Relaxed structures from a DFT study of N on O's site in amorphous In-Ga-Zn oxide (In:Ga:Zn = 3:1:2)

They can include metastable forms and reference structures, such as a clean host or a free molecule. Learned potentials proposed many of the starting structures, and made any amorphous part.

A periodic cell (Ga12In36NO95Zn24, charge -1), relaxed in HSE06:
168
Lattice="12.8724 0 0 0 12.8724 0 0 0 12.8724" pbc="T T T"
O 8.257 9.339 0.036
O 0.617 2.986 0.147
O 4.666 2.228 0.25
O 8.871 5.101 0.213
In 1.734 7.502 0.448
Zn 8.095 11.351 0.391
In 2.49 11.929 0.355
In 11.63 11.805 0.538
O 3.881 10.506 0.558
Zn 2.319 2.044 0.669
Ga 11.842 2.373 0.957
Zn 8.494 2.378 1.149
Ga 7.139 5.27 1.093
In 5.809 0.806 1.182
O 11.875 5.057 1.171
O 7.405 7.076 1.275
Ga 11.913 8.591 1.437
Ga 4.981 7.407 1.46
O 12.141 0.61 1.574
In 4.63 3.887 1.636
Ga 0.816 4.466 1.566
O 10.337 7.64 1.56
Zn 10.083 4.898 1.778
O 3.199 7.299 1.813
O 2.593 3.645 1.869
O 7.115 3.646 1.898
O 2.323 0.492 1.994
O 10.193 2.844 2.006
In 7.567 9.023 2.03
O 11.583 10.289 2.128
O 7.281 11.037 2.061
O 5.437 5.73 2.24
O 0.73 8.369 2.151
O 7.573 1.073 2.267
Zn 4.669 10.572 2.273
O 5.566 8.776 2.576
O 12.748 2.895 2.669
O 5.082 12.452 2.728
O 5 2.334 3.042
O 1.121 5.449 3.182
O 9.098 5.486 3.307
In 0.535 0.856 3.355
In 2.232 8.086 3.507
In 3.674 0.862 3.649
Ga 11.081 2.867 3.619
In 7.191 12.369 3.622
In 6.969 2.675 3.734
In 9.845 7.348 3.656
O 3.384 9.931 3.657
O 8.633 8.977 3.804
Zn 2.316 3.975 4.072
In 12.35 10.051 4.135
O 0.794 11.78 4.128
Zn 5.601 5.809 4.221
O 11.717 7.792 4.286
O 2.109 1.953 4.591
O 8.975 11.815 4.619
O 11.608 1.391 4.652
O 8.981 2.669 4.699
O 4.042 4.69 4.74
In 5.046 8.935 4.699
O 11.23 4.287 4.846
In 12.752 5.891 4.76
O 3.606 7.347 4.843
O 6.428 10.671 4.864
O 6.851 0.977 5.114
O 6.785 4.324 5.093
O 6.354 7.371 5.104
O 1.089 9.052 5.109
Ga 8.236 10.217 5.076
Zn 10.59 12.667 5.225
In 8.909 4.746 5.274
In 2.353 10.848 5.277
O 3.601 12.615 5.48
O 1.64 5.054 5.816
O 9.302 6.789 5.789
O 11.51 11.064 5.859
Ga 8.21 1.675 6.143
Zn 5.131 3.788 6.091
Ga 3.211 6.007 6.051
Zn 5.245 11.674 6.157
O 4.144 10.026 6.321
In 11.068 2.718 6.437
O 9.829 0.972 6.705
In 2.731 1.337 6.711
O 12.656 6.606 6.75
In 7.589 7.511 6.714
O 4.681 2.134 6.847
O 8.445 9.615 6.808
Zn 10.817 7.129 6.911
O 9.334 3.943 7.207
In 0.724 8.486 7.205
O 4.444 5.293 7.322
Zn 10.249 10.309 7.27
O 1.513 10.603 7.289
O 0.657 0.772 7.387
O 2.616 7.408 7.468
Zn 0.802 5.046 7.613
Zn 4.169 8.68 7.661
O 11.449 8.872 7.676
O 7.456 2.148 7.784
N 12.318 3.636 7.77
In 12.729 11.778 7.799
O 6.212 11.973 7.789
O 2.277 2.926 8.026
O 6.133 8.377 7.988
O 7.397 5.825 8.075
In 5.675 1.084 8.301
Ga 0.573 2.314 8.438
Ga 7.69 3.92 8.473
O 10.786 11.777 8.498
O 3.45 0.29 8.594
Zn 9.63 0.646 8.611
Zn 5.623 6.403 8.556
In 7.09 10.288 8.605
O 10.29 6.48 8.696
In 3.688 4.246 9.009
In 2.842 11.207 9.005
In 10.807 4.363 9.053
O 10.482 2.161 9.429
O 5.926 3.779 9.421
O 1.786 5.269 9.414
O 3.497 9.25 9.386
O 0.501 8.196 9.457
Zn 8.624 6.34 9.747
In 2.438 7.287 9.688
In 11.143 8.15 9.683
O 8.78 9.702 9.687
O 0.887 11.405 9.752
O 8.827 4.351 9.942
O 8.498 12.63 9.886
O 4.356 6.3 9.991
O 0.429 2.028 10.268
O 5.505 1.087 10.389
Zn 3.374 1.196 10.437
O 6.053 10.236 10.532
In 10.064 11.334 10.537
O 12.114 4.636 10.719
O 3.326 3.192 10.792
Ga 11.48 1.76 10.867
O 11.386 9.808 10.861
O 7.484 7.139 11.036
O 3.598 11.517 10.991
Zn 0.747 12.866 11.034
In 1.23 3.95 11.138
Zn 7.509 9.11 11.14
In 0.549 9.675 11.108
Zn 5.468 12.057 11.067
Zn 7.785 0.747 11.271
O 10.369 6.96 11.292
O 11.711 12.863 11.292
In 5.654 3.079 11.403
Zn 5.662 6.444 11.458
In 4.197 9.512 11.52
O 2.299 8.477 11.58
Zn 9.162 3.694 11.725
O 2.272 0.741 12.013
O 7.69 2.409 12.159
In 11.982 6.02 12.232
O 10.706 2.545 12.325
O 6.657 12.537 12.528
O 5.797 4.844 12.612
O 5.066 7.912 12.567
O 12.623 8.054 12.634
O 9.753 11.827 12.588
O 1.278 5.544 12.718
O 0.651 11.128 12.677
In 8.983 7.314 12.752
